Relaxed crystal structures

YCu2 (Imma), no spin, relaxed in r2SCAN:
{"group": "Imma", "cell": {"a": 4.258, "b": 6.857, "c": 7.254}, "sites": [["Y", "4e", 0, 0.25, 0.543], ["Cu", "8h", 0, 0.0523, 0.165]]}

Li3Hf2Cu3 (P4/mmm), relaxed in r2SCAN:
{"group": "P4/mmm", "cell": {"a": 3.173, "c": 13.281}, "sites": [["Cu", "1a", 0, 0, 0], ["Hf", "2h", 0.5, 0.5, 0.1255], ["Cu", "2g", 0, 0, 0.2416], ["Li", "2h", 0.5, 0.5, 0.3527], ["Li", "1b", 0, 0, 0.5]]}

HfCu2 (I4/mmm), no spin, relaxed in r2SCAN:
{"group": "I4/mmm", "cell": {"a": 3.26, "c": 8.374}, "sites": [["Hf", "2a", 0, 0, 0], ["Cu", "4e", 0, 0, 0.3215]]}

Li12Hf5Ni2Cu25 (Amm2), relaxed in r2SCAN:
{"group": "Amm2", "cell": {"a": 4.807, "b": 4.753, "c": 56.736}, "sites": [["Cu", "4c", 0.2589, 0, 0], ["Hf", "2b", 0.5, 0, 0.5205], ["Cu", "4d", 0, 0.2453, 0.0311], ["Cu", "2b", 0.5, 0, 0.0479], ["Cu", "4c", 0.2486, 0, 0.5624], ["Hf", "2a", 0, 0, 0.0777], ["Cu", "4e", 0.5, 0.2519, 0.0923], ["Cu", "2a", 0, 0, 0.6072], ["Cu", "4c", 0.2481, 0, 0.1224], ["Hf", "2b", 0.5, 0, 0.6378], ["Ni", "4d", 0, 0.2484, 0.1517], ["Cu", "2b", 0.5, 0, 0.1666], ["Cu", "4c", 0.2505, 0, 0.6815], ["Hf", "2a", 0, 0, 0.1946], ["Cu", "4e", 0.5, 0.2511, 0.2112], ["Cu", "2a", 0, 0, 0.7264], ["Cu", "4c", 0.2454, 0, 0.2411], ["Hf", "2b", 0.5, 0, 0.7563], ["Cu", "4d", 0, 0.2514, 0.2715], ["Cu", "2b", 0.5, 0, 0.2823], ["Cu", "4c", 0.2596, 0, 0.8025], ["Li", "2a", 0, 0, 0.3096], ["Li", "2b", 0.5, 0, 0.3294], ["Li", "2a", 0, 0, 0.8408], ["Li", "2a", 0, 0, 0.3675], ["Li", "2b", 0.5, 0, 0.865], ["Li", "2b", 0.5, 0, 0.3984], ["Li", "2a", 0, 0, 0.8994], ["Li", "2a", 0, 0, 0.4291], ["Li", "2b", 0.5, 0, 0.9323], ["Li", "2b", 0.5, 0, 0.4654], ["Li", "2a", 0, 0, 0.961], ["Li", "2a", 0, 0, 0.4884]]}

Cu2AuSn (Pmmn), relaxed in r2SCAN:
{"group": "Pmmn", "origin": 2, "cell": {"a": 5.786, "b": 4.38, "c": 4.969}, "sites": [["Sn", "2a", 0.25, 0.25, 0.3262], ["Au", "2b", 0.25, 0.75, 0.6921], ["Cu", "4f", 0.0011, 0.25, 0.8472]]}

Cu2AgSn (Pmmn), relaxed in r2SCAN:
{"group": "Pmmn", "origin": 2, "cell": {"a": 5.881, "b": 4.443, "c": 4.794}, "sites": [["Sn", "2a", 0.25, 0.25, 0.3045], ["Ag", "2b", 0.25, 0.75, 0.685], ["Cu", "4f", -0.0033, 0.25, 0.8347]]}

Cu2AuSn (Pmmn), relaxed in PBEsol:
{"group": "Pmmn", "origin": 2, "cell": {"a": 5.753, "b": 4.37, "c": 4.907}, "sites": [["Sn", "2a", 0.25, 0.25, 0.326], ["Au", "2b", 0.25, 0.75, 0.6919], ["Cu", "4f", 0.0006, 0.25, 0.8447]]}

Cu5AuSn2 (Pmm2), relaxed in r2SCAN:
{"group": "Pmm2", "cell": {"a": 5.717, "b": 4.278, "c": 4.893}, "sites": [["Sn", "1a", 0, 0, 0.322], ["Cu", "1c", 0.5, 0, 0.3173], ["Cu", "2e", 0.2708, 0, 0.8611], ["Sn", "1d", 0.5, 0.5, 0.6552], ["Au", "1b", 0, 0.5, 0.7127], ["Cu", "2f", 0.2732, 0.5, 0.1639]]}

Cu5Ga3 (Pmm2), relaxed in PBEsol:
{"group": "Pmm2", "cell": {"a": 5.352, "b": 4.163, "c": 4.509}, "sites": [["Ga", "1a", 0, 0, 0.31], ["Cu", "1c", 0.5, 0, 0.3294], ["Cu", "2e", 0.2571, 0, 0.831], ["Ga", "1d", 0.5, 0.5, 0.672], ["Ga", "1b", 0, 0.5, 0.6928], ["Cu", "2f", 0.2554, 0.5, 0.1744]]}

Cu5In3 (Pmm2), relaxed in r2SCAN:
{"group": "Pmm2", "cell": {"a": 5.951, "b": 4.254, "c": 4.922}, "sites": [["In", "1a", 0, 0, 0.3], ["Cu", "1c", 0.5, 0, 0.3179], ["Cu", "2e", 0.2842, 0, 0.8616], ["In", "1d", 0.5, 0.5, 0.6503], ["In", "1b", 0, 0.5, 0.738], ["Cu", "2f", 0.2869, 0.5, 0.1631]]}

Cu5In3 (Pm), relaxed in r2SCAN:
{"group": "Pm", "cell": {"a": 6.034, "b": 4.213, "c": 4.957, "beta": 93.94}, "sites": [["In", "1a", 0.027, 0, 0.3], ["Cu", "1a", 0.4929, 0, 0.3269], ["Cu", "1a", 0.2687, 0, 0.8384], ["Cu", "1a", 0.6928, 0, 0.9042], ["In", "1b", 0.4894, 0.5, 0.6504], ["In", "1b", 0.9772, 0.5, 0.7491], ["Cu", "1b", 0.3121, 0.5, 0.1336], ["Cu", "1b", 0.732, 0.5, 0.2027]]}

Cu5AuSnGe (Pmm2), relaxed in r2SCAN:
{"group": "Pmm2", "cell": {"a": 5.807, "b": 4.193, "c": 4.643}, "sites": [["Sn", "1a", 0, 0, 0.32], ["Cu", "1c", 0.5, 0, 0.3678], ["Cu", "2e", 0.2857, 0, 0.866], ["Ge", "1d", 0.5, 0.5, 0.6824], ["Au", "1b", 0, 0.5, 0.7253], ["Cu", "2f", 0.2842, 0.5, 0.1883]]}

Cu3Sn (Pmma), relaxed in PBEsol:
{"group": "Pmma", "cell": {"a": 4.251, "b": 5.79, "c": 4.628}, "sites": [["Sn", "2e", 0.25, 0, 0.2779], ["Cu", "2f", 0.25, 0.5, 0.3361], ["Cu", "4k", 0.25, 0.2925, 0.8279]]}

TiCu2Au (Pmmn), relaxed in r2SCAN:
{"group": "Pmmn", "origin": 2, "cell": {"a": 5.576, "b": 4.435, "c": 4.531}, "sites": [["Ti", "2a", 0.25, 0.25, 0.334], ["Au", "2b", 0.25, 0.75, 0.6712], ["Cu", "4f", 0.0006, 0.25, 0.8377]]}
